Relaxed structures from a DFT study of gaseous As2; name: diarsenic

They can include metastable forms and fragments. An ion may have rearranged or come apart. Learned potentials proposed many of the starting structures.

The neutral form of the molecule with SMILES [As]#[As] (2 As atoms, singlet), relaxed in ωB97X-D3(BJ):
2
pbc="F F F"
As 1.025 0.112 -0.027
As -1.025 -0.112 0.027

The cation of the molecule with SMILES [As]#[As] (2 As atoms, charge +1, doublet), relaxed in ωB97X-D3(BJ):
2
pbc="F F F"
As 1.072 0.098 -0.022
As -1.072 -0.098 0.022

The anion of the molecule with SMILES [As]#[As] (2 As atoms, charge -1, doublet), relaxed in ωB97X-D3(BJ):
2
pbc="F F F"
As 1.071 0.116 -0.021
As -1.071 -0.116 0.021
